Relaxed surfaces of HoO2H2Br (P21/m)

Miller indices refer to the conventional cell with roughly a = 6.3 Å, b = 3.7 Å, c = 6.9 Å, beta = 103.9°. A slab's termination, or an adsorbate's site, needn't be the most stable one. Unless it was free, the lattice is the bulk crystal's, which may come from another functional.

A (001) slab (4 Br, 8 H, 4 Ho and 8 O atoms), relaxed in r2SCAN+rVV10:
24
Lattice="3.6206 0 0 0 6.16 0 0 0 27.4685" pbc="T T F"
Br 2.715 3.449 7.646
H 2.715 0.641 8.463
H 0.905 5.172 9.008
O 2.715 0.939 9.381
Ho 0.905 2.532 9.751
O 0.905 4.867 9.923
O 2.715 3.233 11.009
Ho 2.715 5.603 11.143
O 0.905 0.964 11.444
H 2.715 2.863 11.904
H 0.905 1.287 12.359
Br 0.905 4.611 13.275
Br 2.715 1.549 14.194
H 2.715 4.873 15.11
H 0.905 3.297 15.565
O 2.715 5.196 16.024
Ho 0.905 0.557 16.326
O 0.905 2.927 16.46
O 2.715 1.293 17.546
Ho 2.715 3.628 17.717
O 0.905 5.221 18.088
H 2.715 0.988 18.46
H 0.905 5.519 19.005
Br 0.905 2.711 19.823

A (001) slab (6 Br, 12 H, 6 Ho and 12 O atoms), relaxed in r2SCAN+rVV10 with the first 14 atoms held:
36
Lattice="3.6206 0 0 0 6.16 0 0 0 33.9814" pbc="T T F"
Br 0.905 4.598 13.286
Br 2.715 1.562 14.183
H 2.715 4.923 15.064
H 0.905 3.298 15.54
O 2.715 5.227 15.981
Ho 0.905 0.58 16.311
O 0.905 2.939 16.436
O 2.715 1.321 17.546
Ho 2.715 3.68 17.67
O 0.905 5.193 18.001
H 2.715 0.962 18.441
H 0.905 5.497 18.917
Br 0.905 2.698 19.798
Br 2.715 5.822 20.696
Br 2.715 3.435 7.649
H 2.715 0.628 8.467
H 0.905 5.16 9.012
O 2.715 0.926 9.384
Ho 0.905 2.518 9.754
O 0.905 4.853 9.927
O 2.715 3.22 11.012
Ho 2.715 5.589 11.146
O 0.905 0.95 11.447
H 2.715 2.851 11.908
H 0.905 1.274 12.361
H 2.715 2.986 21.62
H 0.905 1.409 22.073
O 2.715 3.31 22.534
Ho 0.905 4.831 22.835
O 0.905 1.04 22.969
O 2.715 5.567 24.055
Ho 2.715 1.742 24.227
O 0.905 3.334 24.597
H 2.715 5.26 24.969
H 0.905 3.632 25.515
Br 0.905 0.825 26.332
